Relaxed structures: Pnma Ca2SiO4(100) on R-3m AgInO2(01-12)

2 cells of Ca2SiO4(100) on 3 of AgInO2(01-12), with [010] along [01-1-1]; the film is strained by −2.4% and −3.1% in the plane and +3.1% along its normal. The learned potential PET-MAD placed the film on the substrate, for up to three pairs of terminations. DFT then relaxed up to 6 Å on each side of the interface, with the rest of the substrate held and the rest of the film rigid, and the same atoms of each slab alone.

The interface (27 Ag, 32 Ca, 27 In, 118 O and 16 Si atoms), relaxed in r2SCAN+rVV10:
220
Lattice="0 6.5816 0 -9.8264 0 0 0 0 60.48" pbc="T T F"
O -6.552 2.051 7.177
O -3.276 2.051 7.177
O -0.001 2.051 7.177
In -8.189 3.17 7.816
In -4.914 3.17 7.816
In -1.638 3.17 7.816
Ag -6.55 0.081 7.869
Ag -3.275 0.081 7.869
Ag 0.001 0.081 7.869
O -6.551 4.594 8.279
O -3.276 4.594 8.279
O 0 4.594 8.279
O -8.188 2.88 9.948
O -4.913 2.88 9.948
O -1.638 2.88 9.948
Ag -8.186 0.893 10.535
Ag -4.911 0.893 10.535
Ag -1.635 0.893 10.535
In -6.551 4.196 10.45
In -3.275 4.196 10.45
In 0 4.196 10.45
O -8.188 5.473 11.066
O -4.913 5.473 11.066
O -1.637 5.473 11.066
O -6.551 3.678 12.579
O -3.276 3.678 12.579
O 0 3.678 12.579
Ag -6.551 1.691 13.175
Ag -3.276 1.691 13.175
Ag 0 1.691 13.175
In -8.189 4.982 13.175
In -4.913 4.982 13.175
In -1.638 4.982 13.175
O -6.551 6.286 13.771
O -3.276 6.286 13.771
O 0 6.286 13.771
O -8.189 4.493 15.296
O -4.913 4.493 15.296
O -1.638 4.493 15.296
Ag -8.189 2.506 15.892
Ag -4.913 2.506 15.892
Ag -1.638 2.506 15.892
In -6.551 5.797 15.892
In -3.276 5.797 15.892
In 0 5.797 15.892
O -8.189 0.519 16.488
O -4.913 0.519 16.488
O -1.638 0.519 16.488
O -6.551 5.309 18.013
O -3.276 5.309 18.013
O 0 5.309 18.013
In -8.189 0.031 18.609
In -4.913 0.031 18.609
In -1.638 0.031 18.609
Ag -6.551 3.321 18.609
Ag -3.276 3.321 18.609
Ag 0 3.321 18.609
O -6.551 1.334 19.205
O -3.276 1.334 19.205
O 0 1.334 19.205
O -8.189 6.123 20.73
O -4.913 6.123 20.73
O -1.638 6.123 20.73
In -6.551 0.846 21.326
In -3.276 0.846 21.326
In 0 0.846 21.326
Ag -8.189 4.136 21.326
Ag -4.913 4.136 21.326
Ag -1.638 4.136 21.326
O -8.189 2.15 21.922
O -4.913 2.15 21.922
O -1.638 2.15 21.922
O -6.551 0.357 23.447
O -3.276 0.357 23.447
O 0 0.357 23.447
In -8.189 1.661 24.043
In -4.913 1.661 24.043
In -1.638 1.661 24.043
Ag -6.551 4.952 24.043
Ag -3.276 4.952 24.043
Ag 0 4.952 24.043
O -6.551 2.964 24.639
O -3.276 2.964 24.639
O 0 2.964 24.639
O -8.201 1.138 26.164
O -4.899 1.182 26.155
O -1.636 1.158 26.168
Ag -4.949 5.746 26.609
In -6.572 2.455 26.734
Ag -1.603 5.714 26.682
In -9.822 2.46 26.789
In -3.253 2.516 26.751
Ag -8.19 5.711 26.766
O -4.946 3.77 27.225
O -8.19 3.719 27.406
O -1.595 3.748 27.375
O -6.5 1.994 28.873
O -3.304 2.069 28.899
Ag -3.33 0.012 28.95
O -0.012 1.944 28.966
Ag -0.125 6.448 29.183
Ag -6.411 6.536 29.208
In -4.956 3.395 29.345
In -8.148 3.172 29.569
In -1.628 3.269 29.595
O -3.315 4.644 29.627
O -9.795 4.535 30.045
O -6.539 4.626 29.967
Ca -8.274 5.356 31.543
Ca -3.128 5.271 31.688
O -7.672 3.17 31.813
O -2.133 3.259 31.818
O -2.357 0.635 32.006
O -7.245 0.577 32.117
O -4.563 2.221 32.482
Si -2.961 2.026 32.568
Si -7.995 1.864 32.752
O -9.563 1.772 33.005
O -9.308 5.287 33.474
O -4.356 5.322 33.452
Ca -5.906 3.735 33.598
Ca -5.683 0.519 33.802
Ca -1.04 0.312 33.939
Ca -0.805 3.53 33.859
O -7.24 2.096 34.218
O -2.506 2.063 34.168
O -2.147 5.138 34.944
O -7.011 5.391 34.868
Si -3.759 5.213 34.99
Si -8.621 5.333 34.975
O -4.499 3.919 35.639
O -9.318 0.027 35.726
O -9.234 4.009 35.725
O -4.333 6.549 35.734
Ca -8.285 2.001 36.316
Ca -3.426 2.008 36.334
Ca -5.874 5.273 37.032
Ca -0.96 5.273 37.032
O -6.858 0.674 37.706
O -1.945 0.674 37.706
O -6.86 3.291 37.708
O -1.946 3.291 37.708
O -9.502 1.983 38.438
Si -6.2 1.982 38.443
O -4.588 1.983 38.438
Si -1.286 1.982 38.443
O -4.914 5.273 39.137
O -0.001 5.273 39.137
Ca -8.307 0.336 39.56
Ca -3.394 0.336 39.56
Ca -8.307 3.627 39.563
Ca -3.393 3.627 39.563
O -6.788 1.981 39.987
O -1.875 1.981 39.987
O -7.114 5.274 40.686
Si -5.503 5.273 40.681
O -2.201 5.274 40.686
Si -0.59 5.273 40.681
O -9.757 0 41.417
O -4.844 0 41.417
O -9.757 3.964 41.416
O -4.844 3.964 41.416
Ca -5.831 1.982 42.09
Ca -0.918 1.982 42.09
Ca -8.287 5.274 42.792
Ca -3.374 5.274 42.792
O -7.302 0.674 43.467
O -2.389 0.674 43.467
O -7.301 3.291 43.465
O -2.388 3.291 43.465
O -9.572 1.983 44.198
Si -7.961 1.983 44.201
O -4.659 1.983 44.198
Si -3.048 1.983 44.201
O -9.247 5.273 44.896
O -4.334 5.273 44.896
Ca -5.853 0.339 45.323
Ca -0.94 0.339 45.323
Ca -5.854 3.629 45.321
Ca -0.941 3.629 45.321
O -7.373 1.983 45.746
O -2.46 1.983 45.746
Si -8.658 5.273 46.439
O -7.046 5.273 46.443
Si -3.744 5.273 46.439
O -2.133 5.273 46.443
O -9.316 0 47.176
O -4.402 0 47.176
O -9.317 3.965 47.176
O -4.403 3.965 47.176
Ca -8.329 1.984 47.85
Ca -3.416 1.984 47.85
Ca -5.858 5.273 48.56
Ca -0.944 5.273 48.56
O -6.846 0.677 49.187
O -1.933 0.677 49.187
O -6.848 3.287 49.189
O -1.935 3.287 49.189
Si -6.186 1.982 49.907
Si -1.273 1.982 49.907
O -9.492 1.983 49.962
O -4.579 1.983 49.962
O -9.782 5.271 50.658
O -4.869 5.271 50.658
Ca -8.281 0.289 51.051
Ca -3.368 0.289 51.051
Ca -8.281 3.672 51.058
Ca -3.368 3.672 51.058
O -6.824 1.981 51.445
O -1.911 1.981 51.445
O -7.074 5.274 52.111
O -2.161 5.274 52.111
Si -5.473 5.273 52.218
Si -0.56 5.273 52.218
O -9.782 0.069 52.89
O -4.869 0.069 52.89
O -9.784 3.896 52.892
O -4.87 3.896 52.892
Ca -5.785 1.982 53.301
Ca -0.872 1.982 53.301

The strained slab of Pnma Ca2SiO4(100) alone (32 Ca, 64 O and 16 Si atoms), relaxed in r2SCAN+rVV10:
112
Lattice="0 6.5816 0 -9.8264 0 0 0 0 35.84" pbc="T T F"
Ca -8.227 5.264 7.066
Ca -3.315 5.264 7.067
O -7.327 0.597 7.469
O -2.414 0.597 7.469
O -7.327 3.35 7.469
O -2.414 3.349 7.47
Si -7.929 1.973 8.146
Si -3.016 1.973 8.147
O -9.53 1.973 8.251
O -4.617 1.973 8.253
O -9.278 5.264 8.91
O -4.366 5.264 8.91
Ca -5.823 0.372 9.304
Ca -0.909 0.372 9.303
Ca -5.823 3.574 9.305
Ca -0.909 3.574 9.305
O -7.319 1.973 9.704
O -2.405 1.973 9.705
Si -8.639 5.264 10.45
O -7.031 5.264 10.392
Si -3.726 5.264 10.45
O -2.118 5.264 10.392
O -9.303 3.959 11.17
O -4.389 3.959 11.169
O -9.302 6.57 11.169
O -4.389 6.57 11.17
Ca -8.313 1.974 11.805
Ca -3.4 1.974 11.805
Ca -5.87 5.264 12.511
Ca -0.957 5.264 12.511
O -6.855 0.665 13.185
O -1.942 0.665 13.185
O -6.856 3.282 13.187
O -1.943 3.282 13.187
O -9.498 1.974 13.917
Si -6.197 1.974 13.922
O -4.585 1.974 13.917
Si -1.283 1.974 13.922
O -9.824 5.265 14.616
O -4.911 5.265 14.616
Ca -8.304 0.327 15.039
Ca -3.391 0.327 15.039
Ca -8.303 3.619 15.042
Ca -3.39 3.619 15.042
O -6.785 1.973 15.466
O -1.872 1.973 15.466
O -7.111 5.266 16.165
Si -5.5 5.265 16.16
O -2.198 5.266 16.165
Si -0.587 5.265 16.16
O -9.754 3.956 16.895
O -4.841 3.956 16.895
O -9.754 6.573 16.895
O -4.841 6.573 16.895
Ca -5.828 1.973 17.569
Ca -0.914 1.973 17.569
Ca -8.284 5.265 18.271
Ca -3.371 5.265 18.271
O -7.299 0.666 18.945
O -2.385 0.666 18.945
O -7.298 3.283 18.944
O -2.385 3.283 18.944
O -9.569 1.975 19.677
Si -7.958 1.975 19.68
O -4.656 1.975 19.677
Si -3.045 1.975 19.68
O -9.244 5.264 20.375
O -4.331 5.264 20.375
Ca -5.85 0.33 20.802
Ca -0.936 0.33 20.802
Ca -5.851 3.62 20.8
Ca -0.938 3.62 20.8
O -7.37 1.975 21.224
O -2.457 1.975 21.224
Si -8.654 5.265 21.918
O -7.043 5.264 21.922
Si -3.741 5.265 21.918
O -2.13 5.264 21.922
O -9.313 3.957 22.655
O -4.4 3.957 22.655
O -9.312 6.573 22.655
O -4.399 6.573 22.655
Ca -8.326 1.975 23.329
Ca -3.413 1.975 23.329
Ca -5.855 5.264 24.039
Ca -0.941 5.264 24.039
O -6.843 0.669 24.666
O -1.93 0.669 24.666
O -6.845 3.278 24.668
O -1.932 3.278 24.668
O -9.489 1.974 25.441
Si -6.183 1.974 25.386
O -4.576 1.974 25.441
Si -1.27 1.974 25.386
O -9.779 5.262 26.137
O -4.866 5.262 26.137
Ca -8.278 0.281 26.53
Ca -3.365 0.281 26.53
Ca -8.278 3.664 26.537
Ca -3.365 3.664 26.537
O -6.821 1.972 26.924
O -1.908 1.972 26.924
O -7.071 5.266 27.59
O -2.158 5.266 27.59
Si -5.47 5.265 27.697
Si -0.557 5.265 27.697
O -9.779 0.06 28.369
O -4.866 0.06 28.369
O -9.78 3.888 28.371
O -4.867 3.888 28.371
Ca -5.782 1.973 28.78
Ca -0.869 1.973 28.78
